Relaxed structures from a DFT study of Me2NNH2 adsorbed on hydroxylated α-Al2O3(0001), with 15.3 bridging OH per nm²

They can include metastable forms and reference structures, such as a clean host or a free molecule. Learned potentials proposed many of the starting structures, and made any amorphous part.

The free adsorbate (C2H8N2), relaxed in r2SCAN+rVV10:
12
C2H8N2
C -0.489 -1.28 -0.004
N -0.273 0.075 0.466
C 1.113 0.475 0.294
N -1.167 0.933 -0.242
H 0.147 -1.962 0.562
H -0.25 -1.393 -1.077
H -1.532 -1.547 0.148
H 1.421 0.457 -0.768
H 1.251 1.487 0.677
H 1.764 -0.198 0.854
H -0.783 1.141 -1.171
H -1.201 1.811 0.262

A slab (Al49C2H29N2O84), relaxed in r2SCAN+rVV10 with the first 35 atoms held:
166
Lattice="12.5758 0 0 -6.2879 10.891 0 0 0 28" pbc="T T F"
Al 0.001 0 5
Al 8.085 1.556 5
Al 3.594 3.112 5
Al -0.897 4.668 5
Al 7.187 6.224 5
Al 2.696 7.78 5
Al -1.796 9.335 5
O 11.002 0.59 5.137
O 1.299 1.069 5.137
O 3.871 1.453 5.137
O 6.511 2.146 5.137
O 9.383 2.625 5.137
O -0.621 3.009 5.137
O 2.019 3.702 5.137
O 4.892 4.181 5.137
O 7.464 4.565 5.137
O -2.472 5.258 5.137
O 0.401 5.737 5.137
O 2.972 6.121 5.137
O 5.612 6.814 5.137
O -4.091 7.293 5.137
O -1.519 7.677 5.137
O 1.121 8.369 5.137
O 3.994 8.848 5.137
O 6.565 9.233 5.137
O -3.37 9.925 5.137
O -0.498 10.404 5.137
O 2.074 10.789 5.137
Al 5.391 1.038 6.002
Al 0.899 2.594 6.002
Al 8.984 4.149 6.002
Al 4.492 5.705 6.002
Al 0.001 7.261 6.002
Al -4.49 8.817 6.002
Al 3.594 10.373 6.002
Al 2.695 0.519 6.281
Al 10.78 2.075 6.281
Al 6.288 3.631 6.281
Al 1.798 5.186 6.28
Al -2.694 6.743 6.281
Al 5.391 8.299 6.281
Al 0.899 9.855 6.28
O 4.276 0.065 7.28
O 6.789 0.559 7.279
O 9.597 0.933 7.279
O -0.217 1.621 7.279
O 2.297 2.115 7.277
O 5.106 2.489 7.28
O 7.868 3.177 7.282
O 10.381 3.671 7.279
O 0.614 4.045 7.276
O 3.379 4.733 7.279
O 5.891 5.226 7.279
O 8.7 5.601 7.28
O -1.115 6.289 7.281
O 1.399 6.783 7.279
O 4.209 7.156 7.279
O 6.971 7.844 7.28
O -3.092 8.339 7.279
O -0.283 8.712 7.279
O 2.478 9.401 7.281
O 4.991 9.895 7.277
O -4.774 10.267 7.279
Al -0.896 4.665 8.149
Al 2.698 7.778 8.15
Al -1.796 9.335 8.149
Al 0.002 -0.001 8.152
Al 8.085 1.554 8.151
Al 3.593 3.11 8.153
Al 7.187 6.223 8.151
Al 5.384 1.04 8.612
Al 0.898 2.591 8.612
Al 8.98 4.15 8.611
Al 4.49 5.703 8.611
Al -0.001 7.261 8.609
Al -4.493 8.822 8.615
Al 3.593 10.373 8.61
O 8.362 0.121 9.464
O 11.183 0.477 9.47
O 1.106 0.958 9.459
O 3.868 1.672 9.464
O 6.694 2.032 9.472
O 9.197 2.521 9.467
O -0.621 3.234 9.463
O 2.203 3.598 9.455
O 4.704 4.076 9.468
O 7.463 4.789 9.466
O -2.29 5.146 9.47
O 0.213 5.634 9.466
O 2.972 6.343 9.464
O 5.796 6.699 9.469
O 8.299 7.191 9.468
O -1.519 7.899 9.463
O 1.306 8.256 9.467
O 3.806 8.743 9.466
O 6.557 9.451 9.458
O -3.184 9.814 9.476
O -0.68 10.3 9.466
Al 2.683 0.522 10.414
Al 10.783 2.072 10.385
Al 6.286 3.629 10.387
Al 1.799 5.181 10.382
Al -2.695 6.743 10.382
Al 5.39 8.296 10.384
Al 0.905 9.853 10.38
Al 12.556 0.016 10.725
Al 8.064 1.578 10.723
Al 3.562 3.119 10.724
Al -0.921 4.688 10.72
Al 7.164 6.245 10.722
Al 2.674 7.797 10.72
Al -1.809 9.353 10.713
O 6.949 0.439 11.621
H 4.825 0.62 11.644
O 9.605 1.102 11.571
O -0.419 1.544 11.628
O 2.425 2.002 11.565
H 0.352 2.139 11.629
O 5.113 2.652 11.568
O 7.663 3.099 11.632
O -2.042 3.555 11.613
O 0.619 4.218 11.571
O 3.17 4.647 11.633
O 6.043 5.109 11.617
H 3.927 5.259 11.648
O 8.707 5.774 11.572
O -1.317 6.211 11.629
O 1.554 6.664 11.614
H -0.559 6.82 11.64
O 4.214 7.32 11.568
O 6.762 7.766 11.628
O -2.923 8.226 11.629
H 7.505 8.394 11.65
O -0.267 8.873 11.563
O 2.277 9.32 11.629
O 5.138 9.776 11.613
H 3.037 9.927 11.647
O -4.777 10.431 11.566
O -2.196 10.871 11.635
H 8.418 3.711 11.65
H 7.385 0.134 12.421
H -1.624 3.26 12.426
H 6.459 4.814 12.43
H 1.974 6.368 12.425
H -2.479 7.891 12.413
H 5.547 9.495 12.435
H 9.77 1.377 12.472
H 2.655 1.815 12.501
H 5.255 2.934 12.471
H 0.775 4.511 12.468
H 8.861 6.058 12.472
H 4.385 7.595 12.469
H -0.083 9.134 12.464
H -4.626 10.601 12.507
H -2.872 10.568 13.456
N 2.871 1.402 14.232
N -3.56 10.877 14.15
H 4.951 1.374 14.292
H 0.816 1.681 14.33
H 4.204 2.89 14.842
C 4.121 1.801 14.857
C 1.706 1.967 14.89
H 1.797 3.054 14.894
H -3.356 10.448 15.057
H 4.187 1.458 15.904
H 1.607 1.618 15.932

A slab (Al49C2H29N2O84), relaxed in r2SCAN+rVV10 with the first 35 atoms held:
166
Lattice="12.5758 0 0 -6.2879 10.891 0 0 0 28" pbc="T T F"
Al 0.001 0 5
Al 8.085 1.556 5
Al 3.594 3.112 5
Al -0.897 4.668 5
Al 7.187 6.224 5
Al 2.696 7.78 5
Al -1.796 9.335 5
O 11.002 0.59 5.137
O 1.299 1.069 5.137
O 3.871 1.453 5.137
O 6.511 2.146 5.137
O 9.383 2.625 5.137
O -0.621 3.009 5.137
O 2.019 3.702 5.137
O 4.892 4.181 5.137
O 7.464 4.565 5.137
O -2.472 5.258 5.137
O 0.401 5.737 5.137
O 2.972 6.121 5.137
O 5.612 6.814 5.137
O -4.091 7.293 5.137
O -1.519 7.677 5.137
O 1.121 8.369 5.137
O 3.994 8.848 5.137
O 6.565 9.233 5.137
O -3.37 9.925 5.137
O -0.498 10.404 5.137
O 2.074 10.789 5.137
Al 5.391 1.038 6.002
Al 0.899 2.594 6.002
Al 8.984 4.149 6.002
Al 4.492 5.705 6.002
Al 0.001 7.261 6.002
Al -4.49 8.817 6.002
Al 3.594 10.373 6.002
Al 2.696 0.519 6.281
Al 10.78 2.075 6.281
Al 6.289 3.631 6.281
Al 1.797 5.187 6.282
Al -2.694 6.742 6.28
Al 5.39 8.298 6.282
Al 0.899 9.854 6.28
O 4.275 0.065 7.281
O 6.789 0.559 7.278
O 9.599 0.933 7.279
O -0.215 1.62 7.28
O 2.298 2.115 7.279
O 5.107 2.489 7.279
O 7.868 3.177 7.28
O 10.381 3.672 7.276
O 0.616 4.044 7.278
O 3.377 4.733 7.282
O 5.89 5.227 7.278
O 8.698 5.601 7.279
O -1.116 6.289 7.279
O 1.399 6.783 7.277
O 4.207 7.156 7.282
O 6.969 7.845 7.282
O -3.093 8.339 7.279
O -0.284 8.713 7.277
O 2.48 9.401 7.28
O 4.993 9.894 7.279
O -4.774 10.268 7.28
Al 8.088 1.554 8.149
Al -1.794 9.333 8.149
Al 0.002 -0.001 8.151
Al 3.594 3.112 8.15
Al -0.896 4.667 8.15
Al 7.186 6.222 8.15
Al 2.694 7.778 8.155
Al 5.389 1.038 8.609
Al 0.897 2.598 8.614
Al 8.982 4.151 8.609
Al 4.484 5.708 8.614
Al -0.001 7.26 8.611
Al -4.495 8.817 8.612
Al 3.592 10.371 8.612
O 8.361 0.121 9.463
O 11.187 0.477 9.47
O 1.114 0.968 9.469
O 3.871 1.675 9.463
O 6.696 2.033 9.467
O 9.196 2.521 9.465
O -0.629 3.228 9.454
O 2.206 3.588 9.477
O 4.708 4.076 9.466
O 7.463 4.789 9.463
O -2.29 5.144 9.467
O 0.211 5.631 9.458
O 2.965 6.339 9.471
O 5.795 6.701 9.471
O 8.299 7.188 9.467
O -1.52 7.901 9.463
O 1.305 8.262 9.46
O 3.807 8.742 9.468
O 6.565 9.457 9.467
O -3.187 9.813 9.469
O -0.684 10.3 9.466
Al 2.696 0.517 10.381
Al 10.78 2.074 10.382
Al 6.294 3.63 10.38
Al 1.783 5.183 10.417
Al -2.69 6.738 10.384
Al 5.389 8.298 10.391
Al 0.901 9.85 10.382
Al 12.555 0.024 10.724
Al 8.063 1.575 10.72
Al 3.578 3.128 10.717
Al -0.913 4.682 10.719
Al 7.165 6.246 10.721
Al 2.667 7.791 10.727
Al -1.818 9.353 10.72
O 6.942 0.442 11.613
H 4.836 0.591 11.638
O 9.605 1.099 11.567
O -0.42 1.548 11.631
O 2.472 1.995 11.633
H 0.32 2.18 11.647
O 5.122 2.65 11.562
O 7.666 3.097 11.629
O -2.043 3.553 11.613
H 8.422 3.709 11.648
O 0.617 4.214 11.562
O 3.2 4.652 11.632
O 6.047 5.108 11.614
H 3.942 5.283 11.61
O 8.706 5.767 11.57
O -1.319 6.209 11.625
O 1.532 6.676 11.594
H -0.553 6.81 11.633
O 4.215 7.322 11.568
O 6.766 7.766 11.631
O -2.94 8.22 11.613
O -0.278 8.884 11.571
O 2.272 9.32 11.627
O 5.144 9.781 11.614
H 3.029 9.931 11.646
O -4.766 10.44 11.572
O -2.213 10.877 11.629
H 7.52 8.38 11.651
H 7.358 0.146 12.426
H 2.938 1.654 12.402
H -1.617 3.257 12.421
H 6.467 4.812 12.425
H -2.524 7.926 12.427
H 5.543 9.486 12.436
H 9.77 1.373 12.469
H 5.305 2.908 12.465
H 0.706 4.479 12.504
H 8.869 6.047 12.47
H 1.787 6.492 12.509
H 4.353 7.571 12.482
H -0.115 9.169 12.469
H -4.609 10.725 12.471
H 2.806 4.998 13.513
N 0.977 4.801 14.242
N 2.229 5.484 14.208
H 1.785 2.886 14.271
H -0.066 6.591 14.36
H 0.106 2.988 14.814
C 1.078 3.483 14.848
H -0.986 5.154 14.837
C -0.012 5.642 14.89
H 2.681 5.434 15.125
H 1.413 3.538 15.898
H 0.237 5.83 15.948

A slab (Al49C2H29N2O84), relaxed in r2SCAN+rVV10 with the first 35 atoms held:
166
Lattice="12.5758 0 0 -6.2879 10.891 0 0 0 28" pbc="T T F"
Al 0.001 0 5
Al 8.085 1.556 5
Al 3.594 3.112 5
Al -0.897 4.668 5
Al 7.187 6.224 5
Al 2.696 7.78 5
Al -1.796 9.335 5
O 11.002 0.59 5.137
O 1.299 1.069 5.137
O 3.871 1.453 5.137
O 6.511 2.146 5.137
O 9.383 2.625 5.137
O -0.621 3.009 5.137
O 2.019 3.702 5.137
O 4.892 4.181 5.137
O 7.464 4.565 5.137
O -2.472 5.258 5.137
O 0.401 5.737 5.137
O 2.972 6.121 5.137
O 5.612 6.814 5.137
O -4.091 7.293 5.137
O -1.519 7.677 5.137
O 1.121 8.369 5.137
O 3.994 8.848 5.137
O 6.565 9.233 5.137
O -3.37 9.925 5.137
O -0.498 10.404 5.137
O 2.074 10.789 5.137
Al 5.391 1.038 6.002
Al 0.899 2.594 6.002
Al 8.984 4.149 6.002
Al 4.492 5.705 6.002
Al 0.001 7.261 6.002
Al -4.49 8.817 6.002
Al 3.594 10.373 6.002
Al 2.696 0.519 6.281
Al 10.78 2.075 6.281
Al 6.289 3.631 6.281
Al 1.797 5.187 6.28
Al -2.695 6.742 6.281
Al 5.391 8.298 6.282
Al 0.898 9.855 6.28
O 4.276 0.064 7.278
O 6.789 0.558 7.277
O 9.598 0.932 7.28
O -0.217 1.622 7.281
O 2.295 2.117 7.276
O 5.107 2.489 7.276
O 7.869 3.177 7.28
O 10.382 3.671 7.279
O 0.614 4.046 7.278
O 3.376 4.734 7.277
O 5.891 5.228 7.278
O 8.699 5.6 7.281
O -1.114 6.289 7.281
O 1.4 6.782 7.28
O 4.208 7.156 7.281
O 6.97 7.844 7.282
O -3.092 8.338 7.279
O -0.283 8.711 7.28
O 2.479 9.4 7.281
O 4.993 9.894 7.279
O -4.774 10.267 7.279
Al 3.594 3.111 8.145
Al -0.897 4.666 8.149
Al 0.003 -0.001 8.152
Al 8.085 1.554 8.151
Al 7.188 6.221 8.155
Al 2.697 7.778 8.15
Al -1.796 9.334 8.152
Al 5.386 1.039 8.611
Al 0.898 2.593 8.612
Al 8.977 4.149 8.613
Al 4.49 5.704 8.61
Al -0.003 7.263 8.611
Al -4.493 8.817 8.613
Al 3.592 10.373 8.611
O 3.857 1.671 9.446
O 8.363 0.119 9.465
O 11.186 0.476 9.47
O 1.11 0.962 9.465
O 6.7 2.03 9.462
O 9.199 2.52 9.467
O -0.62 3.234 9.466
O 2.201 3.597 9.466
O 4.7 4.077 9.457
O 7.459 4.785 9.468
O -2.289 5.146 9.469
O 0.214 5.634 9.467
O 2.973 6.341 9.47
O 5.794 6.698 9.473
O 8.297 7.186 9.469
O -1.52 7.9 9.465
O 1.306 8.256 9.47
O 3.809 8.743 9.467
O 6.565 9.454 9.467
O -3.187 9.812 9.471
O -0.682 10.3 9.465
Al 2.695 0.518 10.401
Al 10.782 2.073 10.385
Al 6.279 3.619 10.396
Al 1.797 5.182 10.385
Al -2.696 6.743 10.387
Al 5.394 8.295 10.387
Al 0.901 9.854 10.385
Al 12.555 0.019 10.723
Al 8.063 1.578 10.723
Al 3.579 3.115 10.707
Al -0.923 4.689 10.717
Al 7.162 6.235 10.729
Al 2.676 7.8 10.719
Al -1.817 9.36 10.722
O 5.117 2.649 11.527
O 6.947 0.439 11.617
H 4.803 0.63 11.638
O 9.607 1.099 11.569
O -0.42 1.543 11.629
O 2.435 2.004 11.585
H 0.342 2.147 11.647
O 7.667 3.097 11.634
O -2.039 3.554 11.614
H 8.42 3.712 11.646
O 0.617 4.226 11.586
O 3.183 4.643 11.645
O 6.034 5.107 11.615
H 3.947 5.248 11.641
O 8.707 5.765 11.57
O -1.32 6.21 11.63
O 1.558 6.663 11.617
H -0.573 6.832 11.646
O 4.213 7.324 11.577
O 6.765 7.761 11.633
O -2.94 8.224 11.611
O -0.275 8.876 11.569
O 2.276 9.319 11.631
O 5.145 9.775 11.615
H 3.029 9.935 11.648
O -4.771 10.435 11.579
O -2.215 10.878 11.627
H 7.519 8.375 11.653
H 7.368 0.142 12.427
H -1.62 3.258 12.426
H 6.412 4.768 12.43
H 1.983 6.384 12.431
H -2.54 7.936 12.435
H 5.565 9.489 12.43
H 9.772 1.374 12.47
H 2.744 1.851 12.488
H 5.23 2.819 12.485
H 0.72 4.579 12.469
H 8.872 6.03 12.475
H 4.371 7.631 12.469
H -0.113 9.158 12.469
H -4.596 10.73 12.472
H 3.26 3.741 13.529
H 4.922 0.872 14.156
N 4.931 2.946 14.25
N 3.505 2.995 14.186
H 5.188 4.997 14.516
H 6.429 1.599 14.76
C 5.34 1.658 14.785
H 6.587 3.998 14.961
C 5.498 4.062 14.988
H 3.124 3.227 15.107
H 4.998 1.514 15.823
H 5.17 4.069 16.042

A slab (Al49C2H29N2O84), relaxed in r2SCAN+rVV10 with the first 35 atoms held:
166
Lattice="12.5758 0 0 -6.2879 10.891 0 0 0 28" pbc="T T F"
Al 0.001 0 5
Al 8.085 1.556 5
Al 3.594 3.112 5
Al -0.897 4.668 5
Al 7.187 6.224 5
Al 2.696 7.78 5
Al -1.796 9.335 5
O 11.002 0.59 5.137
O 1.299 1.069 5.137
O 3.871 1.453 5.137
O 6.511 2.146 5.137
O 9.383 2.625 5.137
O -0.621 3.009 5.137
O 2.019 3.702 5.137
O 4.892 4.181 5.137
O 7.464 4.565 5.137
O -2.472 5.258 5.137
O 0.401 5.737 5.137
O 2.972 6.121 5.137
O 5.612 6.814 5.137
O -4.091 7.293 5.137
O -1.519 7.677 5.137
O 1.121 8.369 5.137
O 3.994 8.848 5.137
O 6.565 9.233 5.137
O -3.37 9.925 5.137
O -0.498 10.404 5.137
O 2.074 10.789 5.137
Al 5.391 1.038 6.002
Al 0.899 2.594 6.002
Al 8.984 4.149 6.002
Al 4.492 5.705 6.002
Al 0.001 7.261 6.002
Al -4.49 8.817 6.002
Al 3.594 10.373 6.002
Al 2.696 0.519 6.28
Al 10.779 2.075 6.281
Al 6.289 3.631 6.281
Al 1.797 5.187 6.281
Al -2.694 6.742 6.281
Al 5.39 8.298 6.281
Al 0.899 9.854 6.281
O 4.275 0.066 7.279
O 6.789 0.559 7.279
O 9.597 0.932 7.28
O -0.216 1.621 7.28
O 2.298 2.115 7.279
O 5.107 2.489 7.28
O 7.868 3.177 7.282
O 10.382 3.67 7.279
O 0.615 4.044 7.279
O 3.377 4.733 7.281
O 5.891 5.227 7.279
O 8.7 5.6 7.279
O -1.114 6.287 7.278
O 1.4 6.782 7.278
O 4.208 7.156 7.28
O 6.969 7.845 7.281
O -3.094 8.34 7.276
O -0.282 8.712 7.276
O 2.479 9.4 7.281
O 4.992 9.894 7.279
O -4.776 10.269 7.278
Al 3.595 3.11 8.149
Al -1.794 9.334 8.145
Al -6.287 10.89 8.148
Al 8.085 1.554 8.155
Al -0.898 4.667 8.151
Al 7.19 6.223 8.152
Al 2.696 7.778 8.152
Al 5.389 1.036 8.611
Al 0.895 2.596 8.61
Al 8.981 4.15 8.613
Al 4.49 5.707 8.611
Al -0.003 7.261 8.611
Al -4.493 8.816 8.611
Al 3.587 10.373 8.614
O -1.526 7.896 9.449
O 8.356 0.119 9.468
O 11.185 0.478 9.468
O 1.112 0.968 9.466
O 3.871 1.675 9.467
O 6.693 2.032 9.471
O 9.195 2.519 9.468
O -0.623 3.232 9.464
O 2.204 3.589 9.47
O 4.706 4.076 9.466
O 7.463 4.787 9.467
O -2.29 5.145 9.47
O 0.216 5.631 9.464
O 2.972 6.343 9.465
O 5.796 6.701 9.471
O 8.296 7.185 9.463
O 1.305 8.254 9.469
O 3.809 8.744 9.466
O 6.567 9.457 9.467
O -3.19 9.821 9.463
O -0.689 10.298 9.463
Al 2.694 0.516 10.382
Al 10.777 2.074 10.386
Al 6.292 3.628 10.386
Al 1.798 5.186 10.385
Al -2.695 6.745 10.4
Al 5.393 8.297 10.387
Al 0.892 9.846 10.401
Al 12.551 0.021 10.716
Al 8.06 1.569 10.729
Al 3.573 3.134 10.719
Al -0.92 4.69 10.72
Al 7.166 6.243 10.723
Al 2.673 7.801 10.724
Al -1.819 9.336 10.706
O 6.927 0.443 11.611
H 4.842 0.587 11.625
O 9.605 1.097 11.568
O -0.422 1.542 11.63
O 2.456 1.997 11.616
H 0.325 2.165 11.645
O 5.111 2.656 11.573
O 7.662 3.095 11.632
O -2.043 3.554 11.611
O 0.622 4.208 11.569
O 3.174 4.652 11.63
O 6.042 5.108 11.614
H 3.927 5.267 11.649
O 8.701 5.767 11.582
O -1.32 6.204 11.623
O 1.558 6.662 11.62
O 4.217 7.324 11.571
O 6.77 7.767 11.632
O -2.949 8.223 11.585
H 7.536 8.367 11.646
O -0.279 8.877 11.556
O 2.275 9.321 11.629
O 5.147 9.778 11.614
H 3.024 9.94 11.649
O -4.773 10.452 11.589
O -2.209 10.871 11.637
H 8.416 3.708 11.655
H -0.589 6.843 11.655
H 2.884 1.718 12.429
H -1.64 3.262 12.431
H 6.46 4.819 12.429
H 1.986 6.365 12.426
H 5.564 9.483 12.427
H 7.277 0.137 12.451
H 9.771 1.349 12.475
H 5.276 2.946 12.469
H 0.783 4.493 12.468
H 8.876 6.094 12.464
H 4.374 7.604 12.472
H -2.586 8.036 12.477
H -0.196 9.114 12.488
H -4.67 10.83 12.462
H -1.868 10.104 13.515
H -0.201 7.241 14.147
N -2.016 8.245 14.227
N -1.358 9.512 14.176
H -3.943 8.999 14.465
H -1.568 6.273 14.719
C -1.098 7.256 14.764
H -3.735 7.317 14.974
C -3.267 8.304 14.965
H -1.379 9.953 15.1
H -0.819 7.477 15.808
H -3.116 8.63 16.008

A slab (Al49C2H29N2O84), relaxed in r2SCAN+rVV10 with the first 35 atoms held:
166
Lattice="12.5758 0 0 -6.2879 10.891 0 0 0 28" pbc="T T F"
Al 0.001 0 5
Al 8.085 1.556 5
Al 3.594 3.112 5
Al -0.897 4.668 5
Al 7.187 6.224 5
Al 2.696 7.78 5
Al -1.796 9.335 5
O 11.002 0.59 5.137
O 1.299 1.069 5.137
O 3.871 1.453 5.137
O 6.511 2.146 5.137
O 9.383 2.625 5.137
O -0.621 3.009 5.137
O 2.019 3.702 5.137
O 4.892 4.181 5.137
O 7.464 4.565 5.137
O -2.472 5.258 5.137
O 0.401 5.737 5.137
O 2.972 6.121 5.137
O 5.612 6.814 5.137
O -4.091 7.293 5.137
O -1.519 7.677 5.137
O 1.121 8.369 5.137
O 3.994 8.848 5.137
O 6.565 9.233 5.137
O -3.37 9.925 5.137
O -0.498 10.404 5.137
O 2.074 10.789 5.137
Al 5.391 1.038 6.002
Al 0.899 2.594 6.002
Al 8.984 4.149 6.002
Al 4.492 5.705 6.002
Al 0.001 7.261 6.002
Al -4.49 8.817 6.002
Al 3.594 10.373 6.002
Al 2.696 0.519 6.281
Al 10.78 2.075 6.281
Al 6.289 3.631 6.281
Al 1.797 5.187 6.28
Al -2.694 6.743 6.281
Al 5.391 8.299 6.282
Al 0.899 9.854 6.281
O 4.276 0.065 7.279
O 6.789 0.559 7.277
O 9.598 0.933 7.279
O -0.217 1.622 7.282
O 2.296 2.116 7.277
O 5.107 2.489 7.277
O 7.869 3.177 7.281
O 10.383 3.67 7.279
O 0.614 4.045 7.278
O 3.377 4.733 7.28
O 5.89 5.227 7.279
O 8.699 5.6 7.279
O -1.114 6.289 7.28
O 1.4 6.783 7.279
O 4.208 7.156 7.28
O 6.97 7.844 7.281
O -3.092 8.338 7.278
O -0.283 8.712 7.279
O 2.479 9.4 7.281
O 4.992 9.895 7.279
O -4.775 10.268 7.279
Al 3.595 3.11 8.146
Al -0.896 4.667 8.148
Al 8.085 1.554 8.151
Al 7.188 6.222 8.152
Al 2.697 7.778 8.15
Al -1.797 9.334 8.151
Al -6.285 10.89 8.153
Al 5.386 1.037 8.612
Al 0.897 2.592 8.612
Al 8.979 4.149 8.612
Al 4.49 5.705 8.611
Al -0.003 7.264 8.611
Al -4.493 8.818 8.613
Al 3.592 10.374 8.612
O 8.361 0.12 9.464
O 11.186 0.478 9.47
O 1.111 0.961 9.466
O 3.864 1.675 9.455
O 6.696 2.033 9.466
O 9.198 2.52 9.467
O -0.618 3.234 9.469
O 2.198 3.596 9.467
O 4.704 4.074 9.464
O 7.461 4.787 9.465
O -2.289 5.146 9.466
O 0.214 5.635 9.466
O 2.971 6.344 9.466
O 5.795 6.7 9.47
O 8.297 7.186 9.466
O -1.521 7.899 9.463
O 1.305 8.257 9.469
O 3.808 8.743 9.467
O 6.564 9.455 9.465
O -3.187 9.812 9.467
O -0.683 10.299 9.465
Al 2.696 0.515 10.401
Al 10.781 2.073 10.388
Al 6.288 3.627 10.39
Al 1.796 5.187 10.384
Al -2.696 6.742 10.387
Al 5.393 8.297 10.388
Al 0.899 9.853 10.388
Al 12.555 0.02 10.725
Al 8.063 1.576 10.723
Al 3.573 3.118 10.709
Al -0.923 4.688 10.715
Al 7.163 6.242 10.724
Al 2.676 7.803 10.721
Al -1.818 9.356 10.721
O 6.94 0.442 11.612
O 9.605 1.1 11.57
O -0.42 1.544 11.631
O 2.436 2.001 11.583
H 0.341 2.148 11.649
O 5.113 2.649 11.553
O 7.662 3.096 11.63
O -2.044 3.556 11.61
O 0.613 4.236 11.601
O 3.18 4.65 11.623
O 6.036 5.109 11.61
H 3.941 5.258 11.642
O 8.705 5.765 11.568
O -1.321 6.209 11.628
O 1.557 6.667 11.618
H -0.578 6.836 11.645
O 4.214 7.322 11.573
O 6.763 7.763 11.629
O -2.945 8.222 11.606
O -0.277 8.875 11.568
O 2.273 9.321 11.629
O 5.142 9.777 11.612
O -4.771 10.433 11.576
O -2.222 10.87 11.625
H 4.805 0.608 11.661
H 8.414 3.711 11.652
H 7.515 8.38 11.652
H 3.025 9.938 11.651
H 7.337 0.157 12.438
H -1.637 3.267 12.431
H 6.429 4.811 12.434
H 1.976 6.398 12.44
H -2.56 7.946 12.441
H 5.544 9.495 12.437
H 9.768 1.363 12.475
H 2.736 1.831 12.485
H 5.264 2.839 12.479
H 0.683 4.651 12.462
H 8.872 6.023 12.474
H 4.382 7.6 12.473
H -0.117 9.146 12.472
H -4.585 10.702 12.475
H 2.669 3.753 13.385
N 2.658 3.13 14.203
H 5.138 4.087 14.206
H 1.693 2.993 14.485
H 3.311 5.713 14.477
H 4.973 2.492 14.999
C 4.767 3.556 15.104
N 3.343 3.747 15.3
C 3.022 5.163 15.393
H 1.95 5.284 15.552
H 5.308 3.944 15.968
H 3.548 5.605 16.241
